Relaxed point defects in GeMg2SnIn4Na8S11Se4Te (P1)

Each is one defect in a periodic cell, named by the atoms that it adds and removes. Nearby atoms may have rearranged, and its site needn't be the most stable one. Unless it was free, the lattice is the bulk crystal's, which may come from another functional.

One In vacancy (Ge2In7Mg4Na16S22Se8Sn2Te2, net moment 1 μB), relaxed in r2SCAN:
63
Lattice="-7.0401 -9.1121 0.0404 -0.0394 18.2564 -0.1476 -14.1424 -18.1108 -13.5855" pbc="T T T"
Na -17.201 -10.183 -13.609
Mg -17.144 -5.496 -13.645
Ge -20.747 -16.907 -13.457
Mg -17.162 -14.816 -13.437
Ge -20.469 -26.013 -13.122
S -14.011 -7.982 -11.302
S -13.286 -12.024 -11.219
S -17.244 -5.182 -11.229
S -13.311 -3.069 -11.226
S -17.273 -14.496 -11.011
S -13.614 -17.09 -10.908
S -16.91 -10.485 -10.931
S -16.867 -19.431 -10.815
Na -14.551 -14.428 -10.791
Na -17.847 -7.865 -10.785
Na -11.306 -7.921 -10.683
Na -14.587 -5.393 -10.604
Mg -14.496 -1.104 -10.412
Sn -11.09 -12.293 -10.314
Mg -14.57 -10.168 -10.261
Sn -11.118 -3.294 -10.297
In -13.42 -16.795 -8.023
S -14.312 -0.765 -7.988
S -11.04 1.461 -8.041
S -14.498 -9.869 -7.857
S -11.294 -7.627 -7.894
Se -14.653 -14.604 -7.791
Se -11.129 -12.446 -7.761
Se -14.702 -5.469 -7.689
Se -11.083 -3.356 -7.724
Na -9.888 -9.882 -7.329
In -10.148 3.551 -7.056
In -13.627 -7.756 -7.028
In -10.101 -5.678 -7.045
Na -9.976 -0.783 -6.801
Na -13.735 -12.144 -6.549
Na -6.697 6.105 -6.466
S -10.057 -10.536 -4.587
Se -10.8 3.396 -4.554
Se -9.998 -5.689 -4.442
Te -6.722 1.437 -4.286
S -10.077 -1.262 -3.999
Se -6.686 -3.196 -3.684
Se -6.439 6.01 -3.589
In -4.092 -3.364 -3.485
In -3.88 5.579 -3.363
In -7.751 -0.866 -3.239
Na -3.988 1.005 -3.184
Na -7.466 -5.921 -3.081
Na -8.259 3.809 -3.144
Te -8.399 -9.866 -2.831
Na -5.203 8.913 -2.708
S -3.529 -3.607 -1.096
S -3.377 5.388 -0.965
S -7.462 -0.692 -0.73
S -0.572 12.185 -0.561
Na -6.155 5.588 -0.46
S -7.009 8.425 -0.483
Na -6.289 -3.373 -0.415
S -4.248 10.502 -0.379
S -4.397 1.248 -0.348
S -0.495 2.957 -0.278
Na -2.778 -1.173 -0.015
